Relaxed surfaces of CaThY6C10 (Pm)

Miller indices refer to the conventional cell with roughly a = 13.9 Å, b = 3.7 Å, c = 13.3 Å, beta = 119.7°. A slab's termination, or an adsorbate's site, needn't be the most stable one. Unless it was free, the lattice is the bulk crystal's, which may come from another functional.

A (001) slab (20 C, 2 Ca, 2 Th and 12 Y atoms), relaxed in RPBE with the first 12 atoms held:
36
Lattice="3.7517 0 0 0 13.9051 0 0 0 26.1322" pbc="T T F"
Y 1.876 2.991 11.431
C 1.876 11.54 11.564
Y 1.876 9.012 11.896
Th 0 13.829 12.036
C 1.876 6.598 12.449
C 1.876 5.282 12.677
C 1.876 1.402 13.498
C 1.876 0.106 13.952
Y 0 6.768 14.271
Y 1.876 11.639 14.448
C 1.876 9.106 14.683
Y 1.876 3.754 14.885
C 1.876 10.618 7.943
C 1.876 11.898 7.976
Ca 0 3.619 8.415
Y 1.876 8.264 8.676
Th 1.876 0.402 8.943
C 1.876 5.834 9.018
C 1.876 4.673 9.644
Y 0 11.069 9.702
C 0 1.616 10.152
C 0 8.661 10.193
C 1.876 12.637 10.734
Y 0 6.225 10.797
C 1.876 7.99 15.425
Y 0 0.46 15.578
C 0 5.037 16.052
C 0 11.932 16.176
Y 0 9.515 16.584
C 1.876 2.021 16.708
Y 1.876 6.35 17.123
C 1.876 0.867 17.334
Y 1.876 12.289 17.689
Ca 0 3.233 17.834
C 1.876 8.614 18.254
C 1.876 9.891 18.335

A (001) slab with N added as an adsorbate (40 C, 4 Ca, 1 N, 4 Th and 24 Y atoms), relaxed in RPBE with the first 48 atoms held:
73
Lattice="7.5034 0 0 0 13.9051 0 0 0 26.1322" pbc="T T F"
C 1.876 9.891 6.547
C 5.628 9.891 6.547
C 1.876 8.614 6.628
C 5.628 8.614 6.628
Ca 0 3.233 7.048
Ca 3.752 3.233 7.048
Y 1.876 12.289 7.194
Y 5.628 12.289 7.194
C 1.876 0.867 7.548
C 5.628 0.867 7.548
Y 1.876 6.35 7.759
Y 5.628 6.35 7.759
C 1.876 2.021 8.174
C 5.628 2.021 8.174
Y 0 9.515 8.298
Y 3.752 9.515 8.298
C 0 11.932 8.706
C 3.752 11.932 8.706
C 0 5.037 8.83
C 3.752 5.037 8.83
Y 0 0.46 9.304
Y 3.752 0.46 9.304
C 1.876 7.99 9.458
C 5.628 7.99 9.458
Y 1.876 3.754 9.997
Y 5.628 3.754 9.997
C 1.876 9.106 10.199
C 5.628 9.106 10.199
Y 1.876 11.639 10.434
Y 5.628 11.639 10.434
Y 0 6.768 10.611
Y 3.752 6.768 10.611
C 1.876 0.106 10.93
C 5.628 0.106 10.93
C 1.876 1.402 11.384
C 5.628 1.402 11.384
C 1.876 5.282 12.205
C 5.628 5.282 12.205
C 1.876 6.598 12.434
C 5.628 6.598 12.434
Th 0 13.829 12.846
Th 3.752 13.829 12.846
Y 1.876 9.012 12.987
Y 5.628 9.012 12.987
C 1.876 11.54 13.318
C 5.628 11.54 13.318
Y 1.876 2.991 13.451
Y 5.628 2.991 13.451
Y 0.005 6.244 14.084
Y 3.746 6.243 14.083
C 5.627 12.633 14.112
C 1.876 12.637 14.16
C 0.082 1.632 14.651
C 3.67 1.632 14.651
C 0.005 8.669 14.701
C 3.747 8.669 14.699
C 5.628 4.743 15.139
Y 0.009 11.076 15.197
Y 3.743 11.077 15.198
C 1.875 4.662 15.342
C 5.628 5.862 15.824
Th 1.876 0.408 15.874
C 1.874 5.819 15.94
Th 5.628 0.535 16.099
Y 1.879 8.287 16.214
Y 5.625 8.28 16.205
Ca 3.934 3.607 16.56
Ca 7.321 3.607 16.56
C 1.874 11.915 16.933
C 1.875 10.634 16.959
C 5.629 10.627 16.952
C 5.629 11.904 16.967
N 5.628 2.307 17.295

A (001) slab with N added as an adsorbate (40 C, 4 Ca, 1 N, 4 Th and 24 Y atoms), relaxed in RPBE with the first 48 atoms held:
73
Lattice="7.5034 0 0 0 13.9051 0 0 0 26.1322" pbc="T T F"
C 1.876 9.891 6.547
C 5.628 9.891 6.547
C 1.876 8.614 6.628
C 5.628 8.614 6.628
Ca 0 3.233 7.048
Ca 3.752 3.233 7.048
Y 1.876 12.289 7.194
Y 5.628 12.289 7.194
C 1.876 0.867 7.548
C 5.628 0.867 7.548
Y 1.876 6.35 7.759
Y 5.628 6.35 7.759
C 1.876 2.021 8.174
C 5.628 2.021 8.174
Y 0 9.515 8.298
Y 3.752 9.515 8.298
C 0 11.932 8.706
C 3.752 11.932 8.706
C 0 5.037 8.83
C 3.752 5.037 8.83
Y 0 0.46 9.304
Y 3.752 0.46 9.304
C 1.876 7.99 9.458
C 5.628 7.99 9.458
Y 1.876 3.754 9.997
Y 5.628 3.754 9.997
C 1.876 9.106 10.199
C 5.628 9.106 10.199
Y 1.876 11.639 10.434
Y 5.628 11.639 10.434
Y 0 6.768 10.611
Y 3.752 6.768 10.611
C 1.876 0.106 10.93
C 5.628 0.106 10.93
C 1.876 1.402 11.384
C 5.628 1.402 11.384
C 1.876 5.282 12.205
C 5.628 5.282 12.205
C 1.876 6.598 12.434
C 5.628 6.598 12.434
Th 0 13.829 12.846
Th 3.752 13.829 12.846
Y 1.876 9.012 12.987
Y 5.628 9.012 12.987
C 1.876 11.54 13.318
C 5.628 11.54 13.318
Y 1.876 2.991 13.451
Y 5.628 2.991 13.451
Y 0 6.234 14.097
Y 3.752 6.26 14.08
C 1.889 12.633 14.138
C 5.614 12.633 14.137
C 0 1.731 14.396
C 3.751 1.681 14.689
C 0 8.658 14.709
C 3.751 8.663 14.691
Y -0.001 11.062 15.207
Y 3.751 11.062 15.201
C 1.851 4.678 15.258
C 5.652 4.679 15.258
C 1.886 5.83 15.887
C 5.617 5.83 15.887
Th 1.757 0.43 16.065
Th 5.745 0.43 16.065
Y 1.879 8.262 16.215
Y 5.624 8.262 16.215
Ca 0 3.448 16.427
Ca 3.752 3.644 16.374
C 1.878 11.87 16.946
C 5.621 11.871 16.946
C 1.874 10.593 16.964
C 5.626 10.594 16.964
N 7.502 1.265 17.177
